Relaxed structures: amorphous Zr54Hf46 oxynitride with 25% N

A learned potential made each cell by melting and quenching, and DFT then relaxed it at 0 K.

A cell of the glass, with its volume free (Hf17N16O48Zr19), relaxed in r2SCAN+rVV10:
100
Lattice="10.8804 0 0 0 10.8804 0 0 0 10.8804" pbc="T T T"
O 8.095 0.209 0.064
O 2.632 4.089 0.134
N 2.815 1.341 0.196
O 0.979 6.801 0.194
N 3.019 9.276 0.279
O 5.724 1.557 0.396
O 6.412 7.31 0.595
O 0.209 4.217 0.737
O 0.392 9.854 0.725
O 6.09 9.774 0.903
N 8.638 5.419 0.981
O 9.01 8.113 1.02
O 0.257 1.411 1.244
Zr 4.179 2.632 1.334
Hf 1.836 5.447 1.47
N 3.504 6.696 1.561
Zr 4.548 8.514 1.553
Hf 2.055 0.034 1.716
Zr 6.948 0.52 1.81
O 5.789 4.547 1.78
Hf 9.765 4.208 2.302
Hf 10.291 9.113 2.326
Zr 7.764 6.835 2.411
O 8.5 2.551 2.476
N 8.933 10.622 2.552
O 2.991 4.235 2.749
N 2.911 1.551 2.909
N 5.648 1.949 2.899
O 0.346 5.621 2.94
O 3.458 9.793 2.966
N 5.876 7.284 3.198
Hf 6.787 3.583 3.269
Zr 10.132 1.221 3.385
Zr 4.269 5.892 3.379
O 0.887 8.126 3.399
O 0.692 10.622 3.374
O 0.207 3.039 3.498
N 6.245 10.248 3.632
N 9.034 8.009 3.743
N 8.461 5.101 3.76
Hf 4.451 0.625 3.997
Zr 2.197 2.974 4.355
Zr 10.586 6.777 4.45
O 5.569 4.659 4.461
Zr 8.07 9.87 4.463
N 3.551 7.397 4.622
Zr 5.395 8.5 4.804
Zr 2.102 9.038 4.775
O 8.807 0.895 4.954
O 3.927 2.084 5.285
O 3.153 4.614 5.401
O 7.036 3.042 5.624
O 4.045 10.047 5.555
Hf 8.522 4.591 5.815
O 1.111 2.122 5.86
O 1.296 7.26 5.88
O 10.349 5.449 5.996
Hf 4.947 3.583 6.119
N 7.033 9.201 6.123
O 1.05 9.874 6.205
Zr 3.422 6.476 6.542
Hf 7.984 1.494 6.814
O 7.532 5.922 6.751
O 5.09 7.717 6.776
O 9.648 8.018 6.978
O 6.129 0.774 7.167
N 9.337 3.169 7.177
O 9.651 0.48 7.335
O 4.677 5.116 7.393
Hf 7.681 7.738 7.49
Zr 5.168 9.798 7.502
Hf 0.255 1.985 7.594
Hf 0.334 6.486 7.602
Hf 10.732 9.664 7.817
O 4.333 2.74 7.934
N 2.207 5.968 8.213
O 3.303 8.916 8.418
O 1.588 3.138 8.713
O 7.542 2.113 8.801
O 0.719 8.078 8.827
O 6.503 8.963 8.789
Zr 3.391 4.332 8.938
N 0.829 0.347 9.001
O 10.135 5.364 8.961
O 4.631 0.169 9.074
Zr 8.805 3.734 9.115
Hf 5.63 1.887 9.252
O 8.339 7.324 9.426
O 9.37 9.642 9.414
O 7.162 4.765 9.462
Zr 2.766 10.616 9.619
O 10.102 2.296 9.83
O 4.254 6.185 9.855
Zr 2.602 7.505 9.851
O 4.914 3.616 10.255
Hf 10.08 0.288 10.549
Zr 7.586 9.034 10.483
Zr 9.796 6.549 10.634
Hf 1.162 2.661 10.68
Hf 5.905 5.455 10.779

A cell of the glass, with its volume free (Hf16N16O48Zr20), relaxed in r2SCAN+rVV10:
100
Lattice="10.8642 0 0 0 10.8642 0 0 0 10.8642" pbc="T T T"
O 2.92 8.015 0.147
O 6.347 0.022 0.25
N 8.371 7.532 0.225
Hf 2.312 3.927 0.255
N 0.574 10.042 0.344
O 8.477 1.93 0.682
Hf 10.175 6.39 0.698
N 0.4 4.448 0.761
O 5.729 8.225 0.774
O 3.172 10.523 1.017
Zr 7.107 6.068 1.192
Hf 7.521 9.254 1.211
Hf 6.448 1.976 1.343
O 1.589 2.081 1.255
Zr 10.147 0.412 1.397
Hf 1.579 8.796 1.609
O 6.589 4 1.781
O 4.59 1.965 2.102
O 3.038 4.294 2.055
O 5.284 6.142 2.239
N 0.163 7.462 2.183
N 8.983 5.382 2.274
O 8.875 10.13 2.518
Hf 2.731 0.944 2.634
O 7.365 7.692 2.698
Hf 0.737 3.565 2.767
Zr 4.799 4.306 3.005
O 3.235 8.437 3.03
N 6.185 9.925 2.963
N 1.062 10.427 3.049
N 9.97 2.375 3.121
Zr 5.275 8.004 3.179
O 7.13 1.993 3.266
Hf 8.32 3.818 3.441
Zr 10.344 6.615 3.91
N 1.707 2.237 3.985
O 0.979 5.133 3.999
Zr 5.632 0.705 4.111
N 3.624 0.202 4.287
O 6.595 4.749 4.435
Zr 7.907 9.461 4.353
O 4.719 2.733 4.631
O 4.073 5.515 4.574
Hf 2.214 9.425 4.591
Zr 10.725 1.149 4.7
O 1.199 7.58 4.935
N 9.2 4.97 5.002
O 8.878 7.685 4.984
O 6.077 7.794 5.132
O 9.316 10.683 5.206
Zr 2.277 5.915 5.468
N 6.752 10.759 5.547
Zr 2.902 1.846 5.592
Zr 7.597 6.18 5.6
O 1.539 10.826 5.932
Zr 5.218 4.094 6.096
O 3.566 8.912 6.109
N 9.798 2.264 6.283
O 3.128 3.904 6.275
Zr 7.913 1.113 6.657
O 6.945 3.04 6.658
O 0.848 5.177 6.766
Hf 9.897 4.287 6.864
O 5.941 5.831 6.897
Hf 4.969 7.679 7.021
O 3.967 0.924 7.13
O 1.512 2.228 7.068
O 3.256 6.461 7.296
O 8.333 5.452 7.592
Hf 2.717 10.123 7.648
O 1.355 8.535 8.013
Hf 10.74 1.612 8.136
O 4.94 3.632 8.141
Hf 2.069 3.92 8.059
O 9.162 0.215 8.198
O 6.477 8.122 8.234
O 6.513 0.762 8.285
O 9.333 8.185 8.289
N 1.106 0.046 8.676
N 0.068 3.649 8.71
O 3.944 8.566 8.72
Zr 6.879 4.096 8.827
Zr 4.696 1.718 8.86
O 8.478 2.7 8.899
Zr 7.953 7.079 9.078
Zr 2.317 7.226 9.16
Zr 10.628 9.313 9.275
O 3.664 0.024 9.467
N 2.802 2.545 9.64
O 2.467 5.254 9.633
Zr 7.877 0.836 9.764
O 6.381 5.649 9.987
O 0.449 7.382 10.134
O 6.176 2.579 10.203
O 8.786 5.122 10.233
O 10.66 1.528 10.341
Hf 1.9 0.744 10.437
Hf 9.846 3.451 10.469
Zr 4.421 9.334 10.68
O 8.897 10.202 10.742

A cell of the glass, with its volume free (Hf17N16O48Zr19), relaxed in r2SCAN+rVV10:
100
Lattice="10.8678 0 0 0 10.8678 0 0 0 10.8678" pbc="T T T"
Hf 1.602 5.352 0.18
Hf 3.799 7.667 0.232
Hf 3.951 0.694 0.406
Zr 6.822 6.651 0.575
Hf 9.844 7.077 0.642
O 8.263 2.447 0.771
N 1.044 3.573 0.949
N 4.133 2.701 0.986
O 5.581 8.203 1.069
O 8.148 8.197 1.087
N 3.499 5.662 1.18
O 2.067 0.687 1.321
O 6.16 4.701 1.261
O 8.593 5.571 1.256
Hf 7.293 0.795 1.529
N 0.527 6.086 1.814
Hf 7.885 3.882 2.192
O 3.289 8.17 2.216
O 10.268 8.436 2.249
O 4.299 10.731 2.223
O 9.067 0.123 2.41
Zr 4.565 3.486 2.785
N 6.502 2.324 2.866
Hf 0.63 3.867 2.862
Hf 8.403 8.949 3.006
Hf 5.072 8.953 2.976
O 6.723 10.262 2.967
Zr 2.713 0.575 3.335
O 9.523 3.029 3.301
Zr 3.294 6.305 3.274
O 6.8 7.646 3.305
O 1.086 1.924 3.436
Hf 0.029 7.016 3.543
Hf 10.374 0.727 3.842
O 5.014 5.245 3.809
N 2.37 4.448 3.866
O 7.716 4.984 3.91
O 4.014 1.991 4.014
O 1.109 10.276 4.106
O 10.594 5.165 4.358
O 9.142 7.602 4.459
N 1.761 7.064 4.58
N 4.655 7.79 4.73
O 3.822 10.199 4.723
Zr 5.969 1.458 4.776
Zr 6.401 6.328 4.899
O 9.122 10.177 4.98
Hf 8.922 4.016 5.253
Zr 2.125 8.903 5.379
O 10.264 1.562 5.665
N 7.678 2.374 5.696
Hf 1.415 5.044 5.683
O 6.532 10.673 5.841
O 5.141 2.527 6.32
O 7.05 7.851 6.258
Hf 9.169 8.423 6.344
Zr 5.199 9.117 6.267
Hf 8.535 0.616 6.539
O 0.373 8.706 6.451
N 10.561 4.13 6.659
N 7.675 5.116 6.661
O 2.37 3.629 6.934
O 2.175 0.987 7.031
O 5.058 6.105 7.012
O 3.248 8.902 7.098
O 1.822 6.319 7.213
Zr 0.524 2.303 7.286
Hf 6.762 3.364 7.457
O 9.755 6.942 7.58
Hf 3.703 2.265 7.715
N 8.464 9.734 7.844
O 4.769 0.288 7.963
O 9.909 1.023 8.067
O 7.333 1.432 8.22
Zr 6.633 6.799 8.181
Zr 3.482 5.884 8.338
O 5.845 8.733 8.312
Zr 9.587 4.989 8.363
Zr 0.731 7.648 8.485
Zr 2.857 10.343 8.585
O 5.08 3.544 8.71
O 0.967 9.73 8.739
N 8.065 3.841 9.049
Zr 6.557 10.541 8.99
O 10.783 3.104 9.158
Zr 9.856 10.158 9.415
N 2.849 1.399 9.539
O 2.846 4.41 9.595
Zr 8.89 2.13 9.71
O 7.958 6.682 9.732
N 2.384 7.135 9.665
N 5.193 6.377 9.837
O 10.8 5.896 9.852
O 10.323 8.349 10.054
O 3.668 9.667 10.332
O 8.167 0.033 10.353
O 10.476 0.855 10.62
Zr 4.664 4.268 10.689
Zr 1.232 1.928 10.759
O 5.914 0.493 10.854

A cell of the glass, with its volume free (Hf16N16O48Zr20), relaxed in r2SCAN+rVV10:
100
Lattice="10.7997 0 0 0 10.7997 0 0 0 10.7997" pbc="T T T"
N 1.475 0.678 0.046
O 9.547 10.264 0.065
Hf 6.97 6.358 0.221
O 4.073 10.64 0.344
O 10.718 3.146 0.497
O 2.852 5.755 0.543
N 5.771 4.65 0.815
Hf 9.974 8.35 0.789
Hf 2.386 9.587 0.836
O 7.326 2.329 0.861
N 6.583 10.499 0.919
O 3.554 2.378 1.026
O 5.865 7.83 1.12
Zr 8.411 0.575 1.322
O 0.156 6.611 1.306
Zr 5.294 1.308 1.45
O 8.408 5.421 1.376
Hf 3.721 4.37 1.59
Zr 1.323 1.696 1.787
Zr 10.451 4.711 1.897
O 8.336 8.956 2.007
O 1.732 3.667 2.257
O 10.324 0.925 2.389
Zr 7.24 3.96 2.402
O 2.59 8.348 2.371
O 10.789 9.009 2.548
O 2.366 0.142 2.58
Zr 6.295 9.067 2.62
O 5.053 0 3.036
O 9.139 3.355 3.037
N 5.641 2.76 3.172
Hf 0.871 7.317 3.32
N 7.935 0.573 3.468
O 3.655 4.856 3.56
N 0.415 5.376 3.64
O 6.889 5.237 3.947
Zr 9.155 9.408 3.87
Zr 3.153 9.699 4.049
Hf 9.723 1.743 4.189
O 4.87 8.544 4.167
Hf 1.852 4.074 4.367
N 7.396 8.417 4.442
Zr 6.152 1.149 4.544
O 0.922 2.207 4.491
O 2.206 7.776 4.768
Zr 5.316 4.221 4.897
N 10.132 7.802 4.863
O 9.899 10.68 5.405
Zr 8.202 6.693 5.464
O 4.502 0.075 5.557
O 3.293 3.065 5.568
N 1.881 10.182 5.637
O 9.286 4.903 5.787
Hf 5.899 9.067 5.87
O 8.983 2.177 6.022
N 6.14 2.68 6.006
N 1.648 5.108 6.244
Zr 2.226 1.316 6.324
O 4.346 5.381 6.307
Hf 2.811 6.76 6.345
Hf 0.314 8.976 6.306
N 6.933 0.022 6.401
O 6.809 5.281 6.489
Hf 7.994 3.681 6.898
O 4.405 8.068 6.937
O 6.984 7.703 6.962
Hf 10.663 5.498 7.227
Zr 8.775 0.497 7.305
O 9.352 7.002 7.321
O 1.222 2.763 7.366
Hf 5.715 1.269 7.628
Hf 3.068 3.957 7.612
N 1.528 7.797 7.613
O 3.768 1.939 7.693
N 9.815 9.586 7.881
Zr 5.553 6.073 7.977
Zr 3.037 9.262 8.075
O 9.561 4.033 8.208
N 1.953 0.159 8.267
O 7.421 2.222 8.341
O 5.064 4.079 8.515
O 3.392 6 8.46
Hf 8.251 8.283 8.513
O 4.721 10.421 8.519
O 10.016 1.38 8.843
O 7.297 10 8.967
O 0.723 5.309 9.109
O 7.173 5.244 9.248
Zr 0.267 3.101 9.288
O 6.155 7.548 9.389
Hf 0.24 10.475 9.44
O 2.401 3.23 9.515
Zr 3.199 1.353 9.715
O 5.291 1.766 9.901
Zr 6.419 3.448 9.948
Zr 1.97 6.747 9.87
O 3.449 8.496 9.966
Zr 5.648 9.466 10.166
O 8.641 7.472 10.311
N 0.905 8.651 10.433

A cell of the glass, with its volume free (Hf17N16O48Zr19), relaxed in r2SCAN+rVV10:
100
Lattice="10.8647 0 0 0 10.8647 0 0 0 10.8647" pbc="T T T"
O 2.104 4.821 0.01
Hf 5.061 7.322 0.292
O 0.816 7.641 0.451
Hf 2.532 0.374 0.577
O 10.251 3.609 0.737
O 6.617 1.629 0.79
O 2.11 2.345 0.815
O 0.589 10.679 1.048
O 7.676 4.202 1.102
O 9.304 6.179 1.104
Zr 8.58 2.297 1.404
Zr 9.809 8.118 1.391
O 3.122 9.368 1.394
O 6.039 9.552 1.595
O 4.763 3.717 1.673
N 3.659 6.528 1.656
O 6.278 6.616 1.699
O 4.255 0.745 1.839
O 8.941 10.024 1.767
Hf 2.918 4.584 1.942
Hf 2.02 7.76 2.122
O 1.182 5.787 2.508
O 10.144 1.904 2.731
Zr 5.571 2.067 2.666
Zr 0.016 4.122 2.706
Zr 7.845 5.694 2.754
O 0.28 8.694 2.871
O 8.463 7.714 3.013
Hf 4.43 9.891 3.048
Hf 10.716 10.809 3.005
O 7.559 2.325 3.145
Hf 7.508 9.54 3.158
O 1.786 3.336 3.317
Zr 4.927 6.645 3.416
O 6.13 0.258 3.688
N 9.261 4.479 3.74
N 1.728 0.315 3.782
O 3.099 8.395 3.764
N 5.841 8.44 3.933
O 3.48 5.223 3.975
N 6.298 5.26 4.067
O 8.965 10.577 4.258
O 4.332 2.211 4.364
Hf 2.082 2.162 4.953
Zr 8.646 2.969 5.042
Zr 4.978 4.125 5.226
O 4.302 10.217 5.202
Zr 2.11 9.796 5.259
O 6.536 2.819 5.428
Zr 5.892 0.915 5.775
Hf 2.417 5.851 5.814
O 4.388 6.757 5.849
O 0.064 9.65 5.792
N 0.079 2.506 5.887
Hf 5.431 8.563 5.929
N 2.999 3.755 6.083
N 0.388 5.775 6.112
O 1.955 7.88 6.07
O 6.884 9.94 6.185
Zr 8.991 10.302 6.308
N 2.264 0.568 6.573
O 8.008 1.298 6.575
N 8.708 4.203 6.714
Zr 0.035 7.704 6.73
O 8.92 8.415 7.058
Hf 10.689 4.165 7.204
O 5.339 4.607 7.243
O 4.82 1.217 7.41
O 6.417 7.325 7.432
O 4.149 9.021 7.598
Zr 0.64 1.221 7.663
Zr 7.266 5.148 7.828
N 2.753 5.743 7.996
N 9.832 0.098 8.148
Hf 3.561 3.839 8.068
Zr 4.427 6.917 8.224
Hf 3.49 10.819 8.18
O 1.721 3.019 8.364
Zr 8.332 1.751 8.635
O 0.581 7.877 8.579
O 10.221 2.685 8.786
Zr 7.855 8.243 8.844
N 8.367 6.367 9.099
O 7.146 0.206 9.197
O 0.036 5.071 9.335
N 7.567 3.666 9.368
N 1.562 0.385 9.462
O 4.488 2.967 9.645
Hf 1.575 6.583 9.699
N 5.417 5.803 9.803
O 3.377 7.595 9.866
O 6.155 8.69 9.992
O 4.163 0.043 10.107
Hf 10.413 10.52 10.111
Zr 0.986 3.194 10.269
O 9.284 8.842 10.297
Hf 9.051 4.965 10.374
O 9.232 1.179 10.635
Zr 5.822 3.961 10.645
Hf 6.004 10.709 10.761

A cell of the glass, with its volume free (Hf16N16O48Zr20), relaxed in r2SCAN+rVV10:
100
Lattice="10.8288 0 0 0 10.8288 0 0 0 10.8288" pbc="T T T"
O 10.496 0.691 0.305
O 2.379 1.602 0.394
N 3.246 7.171 0.494
O 4.954 2.13 0.68
O 7.565 4.171 0.68
Zr 3.767 9.194 0.843
Hf 0.663 2.587 1.028
Zr 1.525 5.976 0.954
N 6.062 7.774 1.135
Zr 0.207 9.765 1.156
Hf 7.439 6.064 1.392
O 5.25 10.54 1.474
Hf 7.99 2.333 1.64
O 0.613 7.546 1.796
N 2.27 10.132 1.77
Hf 7.202 9.518 1.938
O 9.146 9.057 1.98
Zr 3.67 1.324 2.082
O 0.496 4.497 2.167
O 9.81 2.531 2.262
O 2.998 5.267 2.305
Zr 4.47 6.679 2.368
O 7.644 0.575 2.729
O 1.817 2.258 2.772
N 8.85 6.264 2.883
N 6.103 5.648 3.035
O 3.814 8.345 3.188
O 0.24 9.795 3.288
N 7.57 3.254 3.375
Zr 10.315 7.898 3.455
N 4.22 2.714 3.628
Zr 9.554 4.348 3.602
Zr 2.058 4.162 3.728
O 6.684 8.624 3.67
Hf 2.154 9.524 3.926
O 4.006 10.816 3.921
Zr 5.837 3.875 4.348
Zr 7.403 6.687 4.538
Zr 8.22 1.284 4.627
O 0.394 5.14 4.601
N 1.246 7.844 4.923
O 3.168 5.368 5.037
Zr 5.502 9.579 4.984
Zr 3.457 1.529 5.209
O 9.745 2.667 5.154
O 9.157 7.938 5.213
O 1.773 0.227 5.319
N 8.74 5.256 5.438
O 1.882 2.874 5.531
O 6.06 5.537 5.63
O 9.681 0.104 5.703
O 7.098 2.661 5.733
N 7.038 10.781 5.772
O 4.116 8.579 6.006
O 6.717 8.078 6.133
Hf 0.334 1.47 6.164
Hf 10.45 6.297 6.171
O 4.664 2.898 6.291
Hf 2.652 7.222 6.356
O 4.459 0.294 6.569
Hf 8.436 9.357 6.694
Hf 8.655 3.785 6.918
Zr 3.2 4.28 6.852
O 1.423 5.645 7.131
Hf 6.119 1.506 7.185
O 10.407 8.044 7.439
Zr 6.232 6.428 7.48
O 10.361 2.793 7.643
N 4.139 5.922 7.64
O 6.977 4.42 7.893
O 0.657 0.658 8.021
O 7.984 2.001 7.996
N 9.733 5.353 7.965
N 2.399 8.581 7.992
Hf 4.178 9.616 8.059
O 7.988 7.8 8.234
N 2.317 3.201 8.322
Zr 0.652 9.508 8.334
O 9.203 10.294 8.35
O 6.135 10.674 8.458
N 5.229 8.078 8.795
Hf 0.594 4.237 8.871
O 5.237 2.267 8.972
Zr 9.514 1.346 9.169
Zr 9.796 7.02 9.227
Hf 4.248 6.418 9.644
Zr 6.412 3.962 9.811
N 6.314 6.021 9.771
Hf 3.367 2.832 10.001
O 0.602 6.045 9.953
Hf 6.9 8.134 9.957
O 3.945 10.396 9.958
O 0.127 8.804 10.126
O 10.298 3.082 10.178
Zr 5.884 0.592 10.347
O 4.452 4.476 10.345
O 7.622 1.755 10.498
O 1.807 4.029 10.785
O 8.569 7.08 10.793
O 7.315 9.948 10.775
